Relaxed point defects in SiC (P63mc)

Each is one defect in a periodic cell, named by the atoms that it adds and removes. Nearby atoms may have rearranged, and its site needn't be the most stable one. Unless it was free, the lattice is the bulk crystal's, which may come from another functional.

One interstitial Si atom (C32Si33, charge +4), loosely relaxed in r2SCAN:
65
Lattice="7.6885 2.6634 -5.048 -1.5377 7.9901 -5.048 7.6885 2.6634 5.048" pbc="T T T"
C 4.673 9.801 -8.202
C 7.62 9.808 -8.208
Si 6.149 8.743 -7.444
C 4.633 6.205 -5.653
C 7.689 6.282 -5.687
C 3.087 8.881 -5.669
C 9.216 8.886 -5.675
C 10.709 11.511 -5.685
C 6.148 8.877 -5.618
Si 7.7 4.561 -5.203
Si 12.206 12.359 -5.196
Si 4.603 4.446 -5.01
Si 3.109 7.099 -5.039
Si 6.138 7.103 -5.008
Si 9.24 7.117 -5.036
Si 10.76 9.749 -5.036
Si 4.605 9.766 -5.013
Si 7.698 9.762 -5.018
Si 7.677 2.678 -3.869
C 7.69 4.374 -3.151
C 1.524 4.453 -3.152
C 3.059 7.11 -3.152
C 4.581 4.459 -3.123
C 10.788 4.457 -3.138
C 6.148 7.088 -3.121
C 9.23 7.088 -3.147
C 12.309 7.1 -3.11
C 13.836 9.741 -3.139
C 4.617 9.758 -3.123
C 7.702 9.759 -3.129
C 10.781 9.773 -3.147
Si 3.053 3.564 -2.491
Si 1.567 6.201 -2.511
Si 4.593 6.23 -2.491
Si 7.694 6.248 -2.503
Si 10.779 6.226 -2.496
Si 3.075 8.871 -2.534
Si 6.163 8.878 -2.541
Si 9.25 8.866 -2.54
Si 12.301 8.862 -2.496
Si 10.737 11.522 -2.503
Si 6.022 3.627 -2.383
Si 9.348 3.624 -2.393
C 1.535 0.879 -0.602
C 3.072 3.555 -0.605
C 6.141 3.558 -0.562
C 9.228 3.557 -0.568
C 4.609 6.218 -0.606
C 7.694 6.205 -0.622
C 10.783 6.204 -0.605
C 13.866 6.2 -0.586
C 9.292 8.842 -0.645
C 6.158 8.883 -0.605
Si 7.796 9.702 -0.145
Si 3.094 1.793 0.023
Si 7.685 4.448 0.034
Si 4.595 4.451 0.047
Si 10.759 4.452 0.041
Si 6.147 7.079 0.022
Si 9.248 7.078 0.009
C 7.699 4.443 1.925
C 10.775 4.451 1.929
Si 6.163 3.545 2.511
Si 9.232 3.543 2.508
Si 7.696 6.223 2.513

One interstitial Si atom (C32Si33, charge +3, atomic moments summing to 0.5 μB), loosely relaxed in r2SCAN:
65
Lattice="7.6885 2.6634 -5.048 -1.5377 7.9901 -5.048 7.6885 2.6634 5.048" pbc="T T T"
C 4.652 9.786 -8.179
C 7.653 9.788 -8.177
Si 3.051 8.86 -7.544
Si 6.153 8.717 -7.429
C 4.621 6.217 -5.659
C 7.691 6.25 -5.682
C 3.087 8.881 -5.665
C 9.226 8.88 -5.667
C 10.736 11.524 -5.682
C 6.154 8.867 -5.611
Si 7.694 4.497 -5.186
Si 12.256 12.398 -5.186
Si 4.598 4.45 -5.038
Si 3.091 7.102 -5.04
Si 6.146 7.082 -5.012
Si 9.232 7.106 -5.038
Si 4.606 9.762 -5.015
Si 7.707 9.757 -5.016
Si 10.765 9.761 -5.038
Si 7.689 2.665 -3.735
C 1.521 4.45 -3.15
C 7.692 4.398 -3.13
C 4.574 4.463 -3.139
C 10.796 4.462 -3.145
C 3.059 7.114 -3.15
C 6.149 7.08 -3.133
C 9.227 7.09 -3.147
C 12.297 7.107 -3.132
C 13.836 9.729 -3.145
C 4.622 9.761 -3.132
C 7.701 9.76 -3.133
C 10.777 9.774 -3.147
Si 3.051 3.563 -2.5
Si 1.568 6.199 -2.499
Si 4.592 6.233 -2.5
Si 7.693 6.247 -2.496
Si 10.775 6.232 -2.502
Si 3.086 8.876 -2.528
Si 6.163 8.866 -2.54
Si 9.245 8.869 -2.532
Si 12.293 8.862 -2.502
Si 6.007 3.636 -2.38
Si 9.368 3.632 -2.381
C 1.57 0.9 -0.64
C 3.074 3.559 -0.613
C 6.139 3.56 -0.562
C 9.239 3.556 -0.563
C 4.607 6.215 -0.613
C 7.694 6.206 -0.618
C 10.767 6.21 -0.611
C 13.818 6.228 -0.637
C 6.158 8.847 -0.64
C 9.268 8.856 -0.639
Si 7.749 9.732 -0.136
Si 3.092 1.793 0.006
Si 7.69 4.45 0.033
Si 4.587 4.456 0.04
Si 10.781 4.457 0.036
Si 6.146 7.082 0.006
Si 9.236 7.092 0.008
C 7.698 4.437 1.916
C 10.784 4.455 1.914
Si 6.146 3.556 2.508
Si 9.245 3.55 2.508
Si 7.697 6.209 2.52
